Relaxed structures from a DFT study of the gas-phase ligand exchange Pt(CH3)2(cod) + AlH3 → PtH(CH3)(cod) + AlH2(CH3); cod: 1,5-cyclooctadiene

They can include metastable forms and fragments. Learned potentials proposed many of the starting structures.

A free molecule (9 C, 16 H and 1 Pt atoms, singlet), relaxed in ωB97X-D3(BJ):
26
pbc="F F F"
Pt -0.932 -0.776 -0.632
C -2.597 -1.708 0.139
H -3.502 -1.467 -0.441
H -2.476 -2.804 0.092
H -2.783 -1.431 1.192
C 1.145 -0.306 -1.295
H 1.348 -1.064 -2.059
C 0.304 0.738 -1.655
H -0.072 0.747 -2.683
C 0.117 2.036 -0.899
H 0.891 2.765 -1.2
H -0.846 2.461 -1.223
C 0.102 1.886 0.635
H -0.414 2.757 1.068
H 1.124 1.913 1.04
C -0.6 0.625 1.113
H -1.615 0.754 1.502
C 0.027 -0.577 1.38
H -0.521 -1.305 1.988
C 1.494 -0.887 1.174
H 1.589 -1.984 1.132
H 2.074 -0.562 2.057
C 2.098 -0.285 -0.109
H 2.999 -0.859 -0.373
H 2.444 0.744 0.068
H -1.4 -1.412 -2.011

The products' complex (1 Al, 10 C, 21 H and 1 Pt atoms, singlet), relaxed in ωB97X-D3(BJ):
33
pbc="F F F"
Pt 0.463 0.057 -0.232
C 2.439 -0.484 -0.494
H 2.792 -0.25 -1.506
H 3.065 0.059 0.229
H 2.561 -1.564 -0.327
C 2.221 2.176 -3.147
H 2.025 1.972 -4.214
H 3.122 1.611 -2.86
H 2.466 3.25 -3.071
C -1.839 0.104 -0.356
H -2.052 0.599 -1.307
C -1.486 0.914 0.703
H -1.413 1.986 0.497
C -1.564 0.501 2.163
H -2.379 -0.228 2.28
H -1.863 1.381 2.753
C -0.245 -0.061 2.718
H 0.373 0.774 3.083
H -0.442 -0.708 3.593
C 0.576 -0.803 1.68
H 1.621 -0.945 1.977
C 0.052 -1.767 0.748
H 0.751 -2.542 0.42
C -1.418 -2.187 0.717
H -1.837 -2.145 1.734
H -1.482 -3.244 0.417
C -2.257 -1.349 -0.261
H -2.158 -1.778 -1.27
H -3.332 -1.402 -0.007
Al 0.65 1.762 -2.062
H -0.713 2.567 -2.289
H 1.017 1.732 -0.31
H 0.287 0.011 -1.999

The reactants' complex (1 Al, 10 C, 21 H and 1 Pt atoms, singlet), relaxed in ωB97X-D3(BJ):
33
pbc="F F F"
Pt 0.117 0.553 -0.64
C 1.712 1.038 -1.83
H 2.657 0.61 -1.46
H 1.771 2.14 -1.761
H 1.615 0.795 -2.899
C -1.109 1.308 -2.102
H -0.697 1.298 -3.118
H -2.092 0.81 -2.117
H -1.264 2.365 -1.812
C -1.566 -0.492 0.541
H -2.252 -0.782 -0.258
C -1.525 0.842 0.882
H -2.222 1.508 0.363
C -0.825 1.456 2.077
H -1.509 1.455 2.945
H -0.641 2.516 1.839
C 0.509 0.789 2.457
H 0.335 -0.099 3.08
H 1.083 1.488 3.084
C 1.365 0.402 1.261
H 2.202 1.068 1.024
C 1.359 -0.84 0.666
H 2.188 -1.096 -0.001
C 0.465 -2.002 1.031
H 0.915 -2.549 1.879
H 0.474 -2.692 0.176
C -0.994 -1.632 1.365
H -1.102 -1.391 2.433
H -1.618 -2.52 1.189
Al 0.168 -1.364 -2.444
H 0.097 -0.818 -3.94
H 1.542 -2.078 -2.022
H -1.157 -2.086 -1.888

An intermediate (1 Al, 10 C, 21 H and 1 Pt atoms, singlet), relaxed in ωB97X-D3(BJ):
33
pbc="F F F"
Pt -0.36 0.164 -0.672
C 1.212 1.618 -1.868
H 1.196 1.999 -0.835
H 0.786 2.415 -2.496
H 2.288 1.511 -2.099
C -1.818 1.38 -1.475
H -1.819 1.335 -2.572
H -2.817 1.091 -1.115
H -1.618 2.418 -1.168
C 1.461 -0.68 0.478
H 2.304 -0.421 -0.169
C 0.679 -1.742 0.075
H 0.982 -2.262 -0.838
C -0.371 -2.439 0.914
H 0.117 -3.194 1.557
H -1.019 -2.995 0.22
C -1.243 -1.49 1.754
H -0.785 -1.295 2.735
H -2.2 -1.989 1.968
C -1.525 -0.161 1.053
H -2.58 0.013 0.818
C -0.718 1.012 1.228
H -1.239 1.971 1.129
C 0.532 1.084 2.087
H 0.267 1.19 3.155
H 1.064 2.009 1.813
C 1.478 -0.113 1.889
H 1.238 -0.919 2.598
H 2.509 0.194 2.125
Al 0.709 -0.073 -2.956
H 1.895 -1.149 -2.959
H -0.643 -0.841 -2.043
H 0.037 0.36 -4.331
